Relaxed structures: P-31c Ti3O(0001) on Fm-3m Cu(111)

1 cell of Ti3O(0001) on 4 of Cu(111), with [2-1-10] along [10-1]; the film is strained by −1.5% and −1.5% in the plane and +1.0% along its normal. The learned potential PET-MAD placed the film on the substrate, for up to three pairs of terminations. DFT then relaxed up to 6 Å on each side of the interface, with the rest of the substrate held and the rest of the film rigid, and the same atoms of each slab alone.

The interface (24 Cu, 6 O and 18 Ti atoms), relaxed in r2SCAN+rVV10:
48
Lattice="5.0479 0 0 -2.5239 4.3716 0 0 0 38.4" pbc="T T F"
Cu 1.262 0.724 6.604
Cu 3.787 0.724 6.604
Cu 0.001 2.909 6.604
Cu 2.525 2.909 6.604
Cu 0 1.452 8.631
Cu 2.524 1.452 8.631
Cu -1.262 3.638 8.631
Cu 1.262 3.638 8.631
Cu 0.005 0.002 10.664
Cu 2.529 0.002 10.664
Cu -1.257 2.188 10.664
Cu 1.267 2.188 10.664
Cu 1.284 0.685 12.72
Cu 3.812 0.681 12.72
Cu 0.023 2.869 12.716
Cu 2.55 2.865 12.706
Cu 0.034 1.384 14.793
Cu 2.566 1.36 14.779
Cu -1.239 3.547 14.767
Cu 1.326 3.534 14.761
Cu 0.073 4.13 16.763
Cu 1.357 2.03 16.909
Cu 3.777 2.051 16.913
Cu -2.464 4.312 16.872
Ti 2.519 0.342 19.136
Ti 0.011 1.764 19.144
Ti 2.519 3.182 19.137
Ti 4.22 0.292 21.348
Ti 1.7 1.713 21.369
Ti -0.861 3.193 21.35
O 0.845 0.269 22.625
O 3.377 1.727 22.628
Ti 2.522 0.287 23.896
Ti -0.004 1.705 23.898
Ti 2.556 3.178 23.895
Ti 4.226 0.244 26.119
Ti 1.665 1.725 26.121
Ti -0.822 3.201 26.119
O 0.847 0.265 27.397
O 0.849 3.18 27.388
Ti 2.525 0.247 28.643
Ti 0.024 1.724 28.641
Ti 2.523 3.19 28.645
Ti 4.238 0.317 30.913
Ti 1.716 1.676 30.91
Ti -0.894 3.183 30.917
O 0.844 0.267 31.876
O 3.368 1.722 31.878

The strained slab of P-31c Ti3O(0001) alone (6 O and 18 Ti atoms), relaxed in r2SCAN+rVV10:
24
Lattice="5.0479 0 0 -2.5239 4.3716 0 0 0 25.92" pbc="T T F"
Ti 2.55 0.098 6.592
Ti 0.024 1.58 6.605
Ti 2.532 3.02 6.59
Ti 4.243 0.135 8.784
Ti 1.725 1.541 8.784
Ti -0.852 3.03 8.785
O 0.863 0.114 10.063
O 3.39 1.569 10.065
Ti 2.536 0.134 11.335
Ti 0.012 1.554 11.334
Ti 2.57 3.025 11.334
Ti 4.241 0.091 13.557
Ti 1.679 1.572 13.558
Ti -0.808 3.048 13.556
O 0.862 0.112 14.834
O 0.864 3.026 14.825
Ti 2.539 0.094 16.081
Ti 0.038 1.571 16.078
Ti 2.537 3.037 16.082
Ti 4.252 0.164 18.35
Ti 1.731 1.523 18.348
Ti -0.879 3.03 18.354
O 0.858 0.113 19.314
O 3.383 1.569 19.316
